Relaxed structures from a DFT study of Te on C's site at the coherent twin boundary on (111) in C (Fd-3m)

They can include metastable forms and reference structures, such as a clean host or a free molecule. Learned potentials proposed many of the starting structures, and made any amorphous part.

A guest at one site (C431Te), relaxed in r2SCAN:
432
Lattice="7.5515 -4.3599 0 0 8.7197 0 0 0 37.0507" pbc="T T T"
C 3.764 -2.158 1.457
C 6.29 -2.161 1.471
C 0.001 0.015 1.479
C 2.523 0.02 1.466
C 5.037 0.016 1.473
C 1.264 2.199 1.471
C 3.789 2.202 1.456
C 6.296 2.194 1.47
C 0.001 4.371 1.472
C 2.517 4.376 1.473
C 5.031 4.38 1.466
C 1.258 6.553 1.47
C 5.012 -2.877 1.958
C 1.263 -0.713 1.986
C 3.774 -0.707 1.981
C 6.293 -0.712 1.99
C 0.001 1.47 1.99
C 2.542 1.483 1.957
C 5.043 1.47 1.983
C 1.26 3.648 1.99
C 6.291 3.647 1.986
C 3.78 3.653 1.981
C 0.001 5.82 1.981
C 2.511 5.83 1.984
C 4.993 -2.869 3.474
C 1.278 -0.715 3.526
C 3.779 -0.704 3.525
C 6.291 -0.713 3.535
C 0.001 1.476 3.529
C 2.561 1.491 3.473
C 5.048 1.467 3.527
C 1.262 3.647 3.535
C 6.276 3.645 3.527
C 3.775 3.656 3.525
C 0.001 5.813 3.516
C 2.505 5.826 3.528
C 2.522 -1.442 4.049
C 5.019 -1.426 4.038
C 3.805 0.749 4.035
C 1.347 0.764 3.978
C 2.535 2.934 4.038
C 5.031 2.917 4.049
C 3.749 5.108 4.036
C 6.207 5.123 3.98
C 0.001 7.255 4.027
C 6.298 0.735 4.052
C 0.001 2.918 4.051
C 1.256 5.095 4.052
C 1.625 0.859 5.419
C 5.931 5.218 5.423
C 2.525 -1.446 5.601
C 4.991 -1.402 5.598
C 3.844 0.744 5.608
C 6.294 0.708 5.617
C 0.001 2.898 5.597
C 5.028 2.914 5.602
C 2.562 2.958 5.597
C 1.259 5.068 5.617
C 3.709 5.104 5.609
C 0.001 7.099 5.551
C 3.757 -2.166 6.128
C 6.217 -2.137 6.098
C 2.624 0.017 6.093
C 5.05 0.014 6.126
C 6.283 2.148 6.134
C 1.337 2.223 6.097
C 3.795 2.193 6.128
C 0.001 4.35 6.133
C 2.503 4.374 6.126
C 4.929 4.376 6.094
C 1.27 6.508 6.134
Te 0.003 0.225 6.221
C 6.28 -2.209 7.695
C 2.523 -0.004 7.696
C 5.036 -0.014 7.687
C 1.271 2.15 7.695
C 3.784 2.172 7.688
C 6.294 2.151 7.714
C 0 4.332 7.69
C 2.515 4.346 7.687
C 5.027 4.356 7.697
C 1.257 6.511 7.714
C 3.767 6.532 7.688
C 7.549 4.234 8.102
C 3.775 -0.738 8.21
C 6.29 -0.749 8.211
C 2.526 1.439 8.216
C 5.035 1.431 8.215
C 1.261 3.611 8.211
C 3.775 3.622 8.21
C 0 5.783 8.224
C 2.516 5.791 8.216
C 5.025 5.799 8.216
C -0.001 1.428 8.323
C 6.271 3.571 8.331
C 1.278 7.931 8.331
C 3.78 -0.745 9.791
C 6.292 -0.744 9.791
C 2.516 1.433 9.797
C 5.03 1.43 9.793
C 1.258 3.615 9.79
C 3.77 3.615 9.792
C -0.001 5.794 9.799
C 2.52 5.79 9.793
C 5.034 5.793 9.797
C 7.551 -2.907 9.861
C 6.256 3.594 9.865
C 1.294 7.955 9.865
C 6.287 -2.191 10.331
C 2.533 -0.019 10.336
C 5.035 -0.02 10.308
C 6.284 2.149 10.337
C 1.263 2.168 10.331
C 3.773 2.16 10.309
C -0.001 4.341 10.31
C 2.516 4.34 10.308
C 5.017 4.341 10.337
C 1.266 6.509 10.337
C 3.777 6.52 10.309
C 7.551 4.336 10.367
C 6.286 -2.193 11.865
C 2.527 -0.014 11.868
C 5.034 -0.018 11.855
C 1.264 2.167 11.865
C 3.776 2.163 11.855
C 6.29 2.153 11.868
C -0.001 4.341 11.855
C 2.516 4.342 11.855
C 5.024 4.346 11.868
C 1.26 6.513 11.868
C 3.775 6.523 11.855
C -0.001 8.7 11.884
C 5.031 -1.469 12.373
C 1.263 0.712 12.38
C 3.78 0.712 12.374
C 6.292 0.705 12.374
C -0.001 2.891 12.372
C 2.519 2.891 12.373
C 5.031 2.889 12.374
C 1.258 5.065 12.374
C 3.771 5.071 12.374
C 6.288 5.071 12.38
C -0.001 7.244 12.381
C 2.519 7.249 12.374
C 5.032 -1.467 13.911
C 1.261 0.713 13.913
C 3.778 0.713 13.911
C 6.292 0.709 13.911
C 0 2.892 13.91
C 2.519 2.893 13.911
C 5.033 2.891 13.911
C 1.258 5.068 13.911
C 3.772 5.073 13.911
C 6.29 5.073 13.913
C 0 7.248 13.914
C 2.518 7.251 13.911
C 3.776 -0.74 14.423
C 6.292 -0.742 14.423
C 0 1.44 14.423
C 2.519 1.44 14.424
C 5.035 1.439 14.424
C 1.259 3.618 14.423
C 3.775 3.62 14.423
C 6.292 3.618 14.423
C 0 5.796 14.424
C 2.516 5.798 14.424
C 5.032 5.8 14.424
C 1.259 7.978 14.423
C 3.775 -0.739 15.96
C 6.292 -0.74 15.96
C 0 1.441 15.96
C 2.518 1.441 15.96
C 5.035 1.441 15.96
C 1.258 3.62 15.96
C 3.775 3.621 15.96
C 6.292 3.621 15.96
C 0 5.799 15.96
C 2.516 5.801 15.96
C 5.033 5.801 15.96
C 1.259 7.98 15.96
C 6.292 -2.192 16.472
C 2.517 -0.012 16.472
C 5.034 -0.012 16.472
C 1.259 2.168 16.472
C 3.776 2.168 16.472
C 6.293 2.168 16.472
C 0 4.347 16.472
C 2.517 4.348 16.472
C 5.034 4.348 16.472
C 1.258 6.528 16.472
C 3.775 6.528 16.472
C 0 8.708 16.471
C 6.293 -2.19 18.008
C 2.517 -0.01 18.008
C 5.034 -0.01 18.008
C 1.258 2.17 18.008
C 3.776 2.17 18.008
C 6.293 2.17 18.008
C 0 4.35 18.008
C 2.517 4.35 18.008
C 5.034 4.35 18.008
C 1.258 6.53 18.008
C 3.775 6.53 18.008
C 0 8.71 18.008
C 5.034 -1.462 18.52
C 1.258 0.718 18.52
C 3.776 0.718 18.52
C 6.293 0.717 18.52
C 0 2.897 18.52
C 2.517 2.897 18.52
C 5.034 2.898 18.52
C 1.258 5.077 18.52
C 3.775 5.077 18.52
C 6.293 5.077 18.52
C 0 7.257 18.52
C 2.517 7.257 18.52
C 5.034 -1.46 20.056
C 1.259 0.72 20.056
C 3.776 0.72 20.056
C 6.293 0.72 20.056
C 0 2.899 20.056
C 2.517 2.9 20.056
C 5.034 2.9 20.056
C 1.259 5.079 20.056
C 3.776 5.079 20.056
C 6.293 5.079 20.056
C 0 7.259 20.056
C 2.517 7.259 20.056
C 3.776 -0.733 20.568
C 6.293 -0.733 20.568
C 0 1.447 20.568
C 2.517 1.447 20.568
C 5.034 1.447 20.568
C 1.259 3.627 20.568
C 3.776 3.627 20.568
C 6.293 3.627 20.568
C 0 5.807 20.568
C 2.517 5.807 20.568
C 5.034 5.807 20.568
C 1.259 7.987 20.568
C 3.776 -0.731 22.105
C 6.293 -0.731 22.105
C 0 1.449 22.105
C 2.517 1.449 22.105
C 5.034 1.449 22.105
C 1.259 3.629 22.105
C 3.776 3.629 22.105
C 6.293 3.629 22.105
C 0 5.809 22.105
C 2.517 5.809 22.105
C 5.034 5.809 22.105
C 1.259 7.989 22.105
C 6.293 -2.184 22.616
C 2.517 -0.004 22.616
C 5.034 -0.004 22.616
C 1.259 2.176 22.616
C 3.776 2.176 22.616
C 6.293 2.176 22.616
C 0 4.356 22.616
C 2.517 4.356 22.616
C 5.034 4.356 22.616
C 1.259 6.536 22.616
C 3.776 6.536 22.616
C 0 8.716 22.616
C 6.293 -2.182 24.153
C 2.517 -0.002 24.153
C 5.035 -0.002 24.153
C 1.259 2.178 24.153
C 3.776 2.178 24.153
C 6.293 2.178 24.153
C 0 4.358 24.153
C 2.517 4.358 24.153
C 5.035 4.358 24.153
C 1.259 6.538 24.153
C 3.776 6.538 24.153
C 0 8.718 24.153
C 6.293 -3.634 24.665
C 2.517 -1.454 24.665
C 5.035 -1.454 24.665
C 1.259 0.726 24.665
C 3.776 0.726 24.665
C 6.293 0.726 24.665
C 0 2.906 24.665
C 2.517 2.906 24.665
C 5.035 2.906 24.665
C 1.259 5.085 24.665
C 3.776 5.085 24.665
C 0 7.265 24.665
C 6.293 -3.632 26.2
C 2.518 -1.452 26.2
C 5.035 -1.452 26.2
C 1.259 0.728 26.2
C 3.776 0.728 26.2
C 6.293 0.728 26.2
C 0 2.908 26.2
C 2.518 2.908 26.2
C 5.035 2.908 26.2
C 1.259 5.088 26.2
C 3.776 5.088 26.2
C 0 7.268 26.2
C 5.035 -2.905 26.715
C 1.259 -0.725 26.715
C 3.776 -0.725 26.715
C 6.293 -0.725 26.715
C 0 1.455 26.715
C 2.518 1.455 26.715
C 5.035 1.455 26.715
C 1.259 3.635 26.715
C 3.776 3.635 26.715
C 6.293 3.635 26.715
C 0 5.815 26.715
C 2.518 5.815 26.715
C 5.035 -2.902 28.276
C 1.259 -0.723 28.276
C 3.776 -0.723 28.276
C 6.293 -0.723 28.276
C 0.001 1.457 28.276
C 2.518 1.457 28.276
C 5.035 1.457 28.276
C 1.259 3.637 28.276
C 3.776 3.637 28.276
C 6.293 3.637 28.276
C 0.001 5.817 28.276
C 2.518 5.817 28.276
C 6.293 -3.628 28.791
C 2.518 -1.449 28.791
C 5.035 -1.449 28.791
C 1.259 0.731 28.791
C 3.776 0.731 28.791
C 6.294 0.731 28.791
C 0.001 2.911 28.791
C 2.518 2.911 28.791
C 5.035 2.911 28.791
C 1.259 5.091 28.791
C 3.776 5.091 28.791
C 0.001 7.271 28.791
C 6.294 -3.626 30.326
C 2.518 -1.446 30.326
C 5.035 -1.446 30.326
C 1.259 0.734 30.326
C 3.776 0.733 30.326
C 6.294 0.733 30.326
C 0.001 2.913 30.326
C 2.518 2.913 30.326
C 5.035 2.913 30.326
C 1.259 5.093 30.326
C 3.776 5.093 30.326
C 0.001 7.273 30.326
C 3.776 -2.173 30.838
C 6.294 -2.172 30.838
C 0.001 0.008 30.838
C 2.518 0.008 30.838
C 5.035 0.007 30.838
C 1.259 2.187 30.838
C 3.776 2.187 30.838
C 6.294 2.187 30.838
C 0.001 4.367 30.838
C 2.518 4.367 30.838
C 5.035 4.367 30.838
C 1.259 6.547 30.838
C 3.777 -2.17 32.375
C 6.294 -2.17 32.375
C 0.001 0.01 32.374
C 2.518 0.01 32.375
C 5.035 0.009 32.374
C 1.259 2.189 32.375
C 3.777 2.189 32.375
C 6.294 2.19 32.375
C 0.001 4.369 32.375
C 2.518 4.369 32.374
C 5.035 4.369 32.375
C 1.259 6.549 32.375
C 5.035 -2.896 32.887
C 1.259 -0.716 32.886
C 3.777 -0.716 32.886
C 6.294 -0.717 32.887
C 0.001 1.463 32.887
C 2.518 1.463 32.887
C 5.036 1.463 32.886
C 1.259 3.643 32.887
C 3.777 3.643 32.886
C 6.294 3.644 32.886
C 0.001 5.823 32.887
C 2.518 5.823 32.886
C 5.035 -2.894 34.424
C 1.259 -0.714 34.422
C 3.776 -0.714 34.422
C 6.294 -0.715 34.423
C 0.001 1.466 34.423
C 2.518 1.465 34.424
C 5.036 1.465 34.422
C 1.259 3.645 34.423
C 3.777 3.646 34.422
C 6.295 3.646 34.422
C 0.001 5.825 34.424
C 2.517 5.825 34.422
C 6.294 -3.62 34.936
C 2.516 -1.44 34.932
C 5.035 -1.44 34.935
C 1.259 0.74 34.936
C 3.777 0.739 34.934
C 6.294 0.739 34.935
C 0.001 2.919 34.935
C 2.518 2.92 34.935
C 5.037 2.92 34.932
C 1.259 5.099 34.935
C 3.776 5.099 34.934
C 0.001 7.28 34.935
C 6.294 -3.618 36.474
C 2.515 -1.438 36.467
C 5.034 -1.438 36.471
C 1.259 0.742 36.474
C 3.779 0.742 36.47
C 6.295 0.74 36.473
C 0.001 2.921 36.471
C 2.52 2.922 36.471
C 5.038 2.922 36.466
C 1.259 5.1 36.473
C 3.775 5.102 36.47
C 0.001 7.281 36.473
C 3.77 -2.161 36.977
C 6.294 -2.164 36.984
C 0.001 0.015 36.988
C 2.518 0.015 36.982
C 5.036 0.015 36.985
C 1.26 2.196 36.984
C 3.784 2.199 36.977
C 6.295 2.195 36.983
C 0.001 4.372 36.985
C 2.517 4.375 36.985
C 5.035 4.375 36.982
C 1.258 6.554 36.983

A guest at one site (C431Te), relaxed in r2SCAN:
432
Lattice="7.5515 -4.3599 0 0 8.7197 0 0 0 37.0507" pbc="T T T"
C 3.831 2.212 1.44
C 3.808 -2.156 1.463
C 6.327 -2.156 1.465
C 0.038 0.022 1.471
C 2.562 0.024 1.457
C 5.074 0.022 1.466
C 1.303 2.206 1.457
C 6.335 2.2 1.464
C 0.037 4.376 1.463
C 2.557 4.382 1.466
C 5.073 4.385 1.464
C 1.297 6.557 1.465
C 2.587 1.493 1.933
C 5.062 -2.878 1.971
C 1.3 -0.709 1.976
C 3.815 -0.704 1.979
C 6.329 -0.707 1.982
C 0.037 1.48 1.976
C 5.082 1.479 1.972
C 1.298 3.655 1.979
C 3.822 3.661 1.972
C 6.331 3.655 1.984
C 0.039 5.822 1.971
C 2.553 5.833 1.982
C 2.603 1.503 3.435
C 5.051 -2.873 3.504
C 1.311 -0.708 3.512
C 3.817 -0.7 3.521
C 6.325 -0.708 3.528
C 0.042 1.488 3.511
C 5.084 1.474 3.515
C 6.321 3.649 3.532
C 1.302 3.655 3.521
C 3.819 3.665 3.515
C 0.037 5.81 3.504
C 2.55 5.831 3.528
C 1.374 0.793 3.936
C 6.291 -3.595 4.015
C 2.554 -1.436 4.04
C 5.062 -1.428 4.046
C 6.327 0.736 4.044
C 3.841 0.758 4.014
C 0.034 2.929 4.04
C 2.578 2.947 4.014
C 5.068 2.925 4.045
C 1.294 5.097 4.046
C 3.801 5.111 4.044
C 0.032 7.245 4.015
C 1.66 0.958 5.338
C 6.108 -3.516 5.528
C 0.01 7.047 5.528
C 2.542 -1.432 5.587
C 5.031 -1.412 5.612
C 6.306 0.702 5.612
C 3.863 0.755 5.579
C 0.031 2.917 5.587
C 5.055 2.918 5.605
C 2.586 2.967 5.579
C 1.293 5.063 5.613
C 3.761 5.11 5.612
C 3.777 -2.162 6.13
C 6.268 -2.135 6.127
C 5.059 0.009 6.121
C 2.633 0.057 6.053
C 6.286 2.135 6.13
C 3.809 2.198 6.117
C 1.366 2.251 6.053
C 0.017 4.351 6.13
C 2.537 4.376 6.121
C 4.992 4.376 6.13
C 1.286 6.495 6.127
Te 0.167 0.096 6.253
C 6.255 -2.2 7.719
C 2.452 0.005 7.672
C 5.005 -0.015 7.684
C 7.53 -0.029 7.689
C 1.231 2.121 7.672
C 6.261 2.146 7.718
C 3.754 2.167 7.681
C 2.49 4.341 7.684
C 4.99 4.349 7.718
C 1.222 6.516 7.719
C 3.74 6.535 7.689
C 7.418 4.282 8.129
C 3.73 -0.739 8.201
C 6.259 -0.748 8.217
C 2.481 1.432 8.203
C 5.001 1.425 8.214
C 7.519 1.421 8.226
C 1.225 3.599 8.201
C 3.735 3.618 8.214
C 2.482 5.794 8.217
C 4.991 5.801 8.226
C 6.19 3.573 8.35
C 7.487 -2.934 8.351
C 1.203 7.95 8.351
C 3.735 -0.749 9.787
C 6.253 -0.746 9.795
C 2.472 1.427 9.791
C 4.99 1.422 9.796
C 7.512 1.428 9.804
C 1.22 3.608 9.787
C 3.727 3.609 9.796
C 2.481 5.788 9.795
C 4.993 5.791 9.804
C 7.501 -2.911 9.872
C 6.198 3.578 9.885
C 1.23 7.951 9.872
C 6.245 -2.194 10.342
C 2.485 -0.023 10.332
C 4.992 -0.025 10.308
C 7.513 -0.024 10.312
C 6.24 2.138 10.347
C 1.223 2.163 10.332
C 3.731 2.153 10.308
C 2.475 4.335 10.308
C 4.972 4.335 10.347
C 1.223 6.504 10.342
C 3.736 6.518 10.312
C 7.499 4.329 10.381
C 6.248 -2.195 11.872
C 2.488 -0.018 11.867
C 4.996 -0.023 11.857
C 7.516 -0.024 11.858
C 6.253 2.145 11.875
C 1.229 2.163 11.867
C 3.738 2.158 11.856
C 2.479 4.338 11.857
C 4.985 4.342 11.875
C 7.511 4.336 11.893
C 1.223 6.508 11.872
C 3.738 6.52 11.858
C 4.995 -1.472 12.377
C 7.516 -1.473 12.376
C 1.226 0.708 12.383
C 3.743 0.707 12.375
C 6.256 0.699 12.378
C 2.484 2.887 12.375
C 4.995 2.883 12.378
C 7.515 2.878 12.387
C 1.223 5.061 12.377
C 3.734 5.068 12.378
C 6.25 5.068 12.387
C 2.483 7.245 12.376
C 5 -1.47 13.914
C 7.52 -1.471 13.913
C 1.23 0.71 13.916
C 3.746 0.709 13.913
C 6.261 0.703 13.915
C 2.488 2.889 13.913
C 5.001 2.887 13.914
C 7.52 2.884 13.918
C 1.227 5.065 13.914
C 3.74 5.07 13.915
C 6.257 5.07 13.918
C 2.486 7.248 13.913
C 7.521 -2.924 14.426
C 3.745 -0.743 14.426
C 6.262 -0.746 14.426
C 2.489 1.436 14.426
C 5.004 1.434 14.426
C 7.521 1.432 14.427
C 1.229 3.614 14.426
C 3.745 3.616 14.426
C 6.261 3.614 14.426
C 2.486 5.795 14.426
C 5.001 5.797 14.427
C 1.229 7.975 14.426
C 7.526 -2.922 15.962
C 3.75 -0.741 15.962
C 6.267 -0.743 15.962
C 2.492 1.439 15.962
C 5.009 1.438 15.962
C 7.526 1.436 15.963
C 1.233 3.617 15.962
C 3.75 3.618 15.962
C 6.267 3.617 15.962
C 2.491 5.798 15.962
C 5.007 5.799 15.963
C 1.233 7.978 15.962
C 6.268 -2.195 16.474
C 2.493 -0.014 16.473
C 5.01 -0.015 16.474
C 7.527 -0.016 16.474
C 1.235 2.165 16.473
C 3.752 2.166 16.474
C 6.269 2.165 16.474
C 2.493 4.345 16.474
C 5.01 4.346 16.474
C 7.527 4.345 16.473
C 1.234 6.525 16.474
C 3.751 6.526 16.474
C 6.273 -2.192 18.009
C 2.497 -0.012 18.009
C 5.015 -0.012 18.009
C 7.532 -0.012 18.01
C 1.239 2.168 18.009
C 3.756 2.168 18.009
C 6.273 2.168 18.009
C 2.497 4.348 18.009
C 5.014 4.348 18.009
C 7.532 4.348 18.009
C 1.239 6.528 18.009
C 3.756 6.528 18.01
C 5.016 -1.464 18.521
C 7.533 -1.465 18.521
C 1.24 0.716 18.521
C 3.757 0.716 18.521
C 6.275 0.715 18.521
C 2.499 2.895 18.521
C 5.016 2.896 18.521
C 7.533 2.895 18.521
C 1.24 5.075 18.521
C 3.757 5.076 18.521
C 6.274 5.075 18.521
C 2.499 7.255 18.521
C 5.021 -1.462 20.057
C 7.538 -1.462 20.057
C 1.245 0.718 20.057
C 3.762 0.718 20.057
C 6.279 0.718 20.057
C 2.503 2.898 20.057
C 5.021 2.898 20.057
C 7.538 2.898 20.057
C 1.245 5.078 20.057
C 3.762 5.078 20.057
C 6.279 5.078 20.057
C 2.503 7.258 20.057
C 7.539 -2.914 20.568
C 3.763 -0.734 20.568
C 6.281 -0.734 20.568
C 2.505 1.446 20.568
C 5.022 1.446 20.568
C 7.539 1.446 20.568
C 1.246 3.626 20.568
C 3.763 3.626 20.568
C 6.281 3.626 20.568
C 2.505 5.806 20.568
C 5.022 5.806 20.568
C 1.246 7.985 20.568
C 7.544 -2.912 22.104
C 3.768 -0.732 22.104
C 6.285 -0.732 22.104
C 2.509 1.448 22.104
C 5.027 1.448 22.104
C 7.544 1.448 22.104
C 1.251 3.628 22.104
C 3.768 3.628 22.104
C 6.285 3.628 22.104
C 2.509 5.808 22.104
C 5.027 5.808 22.104
C 1.251 7.988 22.104
C 6.287 -2.184 22.616
C 2.511 -0.004 22.616
C 5.028 -0.004 22.616
C 7.545 -0.004 22.616
C 1.252 2.176 22.616
C 3.769 2.176 22.616
C 6.287 2.176 22.616
C 2.511 4.356 22.616
C 5.028 4.356 22.616
C 7.545 4.356 22.616
C 1.252 6.536 22.616
C 3.769 6.536 22.616
C 6.291 -2.181 24.151
C 2.516 -0.001 24.151
C 5.033 -0.001 24.151
C 7.55 -0.001 24.151
C 1.257 2.179 24.151
C 3.774 2.179 24.151
C 6.291 2.179 24.151
C 2.516 4.358 24.151
C 5.033 4.358 24.151
C 7.55 4.358 24.151
C 1.257 6.538 24.151
C 3.774 6.538 24.151
C 6.293 -3.634 24.663
C 2.517 -1.454 24.663
C 5.034 -1.454 24.663
C 1.258 0.726 24.663
C 3.776 0.726 24.663
C 6.293 0.726 24.663
C 0 2.906 24.663
C 2.517 2.906 24.663
C 5.034 2.906 24.663
C 1.258 5.086 24.663
C 3.776 5.086 24.663
C 0 7.266 24.663
C 6.297 -3.631 26.197
C 2.522 -1.451 26.197
C 5.039 -1.451 26.197
C 1.263 0.729 26.197
C 3.78 0.729 26.197
C 6.297 0.729 26.197
C 0.004 2.909 26.197
C 2.522 2.909 26.197
C 5.039 2.909 26.197
C 1.263 5.089 26.197
C 3.78 5.089 26.197
C 0.004 7.269 26.197
C 5.04 -2.904 26.713
C 1.264 -0.724 26.713
C 3.782 -0.724 26.713
C 6.299 -0.724 26.713
C 0.006 1.456 26.713
C 2.523 1.456 26.713
C 5.04 1.456 26.713
C 1.264 3.636 26.713
C 3.782 3.636 26.713
C 6.299 3.636 26.713
C 0.006 5.816 26.713
C 2.523 5.816 26.713
C 5.046 -2.901 28.273
C 1.27 -0.721 28.273
C 3.787 -0.721 28.273
C 6.304 -0.721 28.273
C 0.011 1.459 28.273
C 2.528 1.459 28.273
C 5.046 1.459 28.273
C 1.27 3.639 28.273
C 3.787 3.639 28.273
C 6.304 3.639 28.273
C 0.011 5.819 28.273
C 2.528 5.819 28.273
C 6.306 -3.626 28.788
C 2.53 -1.446 28.788
C 5.047 -1.446 28.788
C 1.271 0.734 28.788
C 3.788 0.733 28.788
C 6.306 0.733 28.788
C 0.013 2.913 28.788
C 2.53 2.913 28.788
C 5.047 2.913 28.788
C 1.271 5.093 28.788
C 3.788 5.093 28.788
C 0.013 7.273 28.788
C 6.31 -3.624 30.322
C 2.534 -1.444 30.322
C 5.052 -1.444 30.322
C 1.276 0.736 30.322
C 3.793 0.736 30.322
C 6.31 0.736 30.322
C 0.017 2.916 30.322
C 2.534 2.916 30.322
C 5.052 2.916 30.322
C 1.276 5.096 30.322
C 3.793 5.096 30.322
C 0.017 7.276 30.322
C 3.794 -2.17 30.834
C 6.312 -2.17 30.834
C 0.019 0.01 30.834
C 2.536 0.01 30.834
C 5.053 0.01 30.834
C 1.277 2.19 30.834
C 3.794 2.19 30.834
C 6.312 2.19 30.834
C 0.019 4.37 30.834
C 2.536 4.37 30.834
C 5.053 4.37 30.834
C 1.277 6.55 30.834
C 3.799 -2.167 32.37
C 6.316 -2.167 32.37
C 0.024 0.013 32.369
C 2.54 0.013 32.37
C 5.058 0.013 32.37
C 1.282 2.193 32.37
C 3.799 2.193 32.37
C 6.317 2.193 32.37
C 0.023 4.373 32.37
C 2.54 4.373 32.37
C 5.058 4.373 32.37
C 1.282 6.553 32.37
C 5.059 -2.893 32.882
C 1.283 -0.713 32.881
C 3.8 -0.713 32.881
C 6.317 -0.713 32.881
C 0.025 1.467 32.881
C 2.542 1.467 32.882
C 5.059 1.467 32.881
C 1.283 3.647 32.881
C 3.801 3.647 32.881
C 6.319 3.648 32.881
C 0.025 5.827 32.882
C 2.542 5.827 32.881
C 5.063 -2.89 34.418
C 1.288 -0.71 34.417
C 3.805 -0.711 34.417
C 6.322 -0.71 34.417
C 0.029 1.47 34.417
C 2.546 1.47 34.418
C 5.064 1.47 34.416
C 1.287 3.65 34.417
C 3.806 3.65 34.416
C 6.324 3.65 34.416
C 0.029 5.829 34.418
C 2.546 5.829 34.417
C 6.324 -3.616 34.929
C 2.547 -1.437 34.928
C 5.064 -1.436 34.929
C 1.289 0.744 34.93
C 3.807 0.744 34.928
C 6.323 0.744 34.929
C 0.03 2.923 34.928
C 2.548 2.925 34.928
C 5.068 2.926 34.926
C 1.289 5.103 34.929
C 3.806 5.104 34.929
C 0.031 7.284 34.929
C 6.328 -3.613 36.467
C 2.551 -1.435 36.463
C 5.067 -1.434 36.466
C 1.293 0.746 36.467
C 3.813 0.747 36.463
C 6.328 0.746 36.466
C 0.033 2.926 36.463
C 2.554 2.928 36.463
C 5.074 2.929 36.458
C 1.293 5.105 36.466
C 3.81 5.107 36.466
C 0.035 7.286 36.467
C 3.808 -2.159 36.977
C 6.327 -2.159 36.978
C 0.035 0.02 36.981
C 2.554 0.019 36.974
C 5.07 0.02 36.978
C 1.294 2.202 36.974
C 3.822 2.206 36.966
C 6.331 2.201 36.976
C 0.035 4.377 36.977
C 2.553 4.38 36.978
C 5.072 4.382 36.976
C 1.294 6.558 36.978
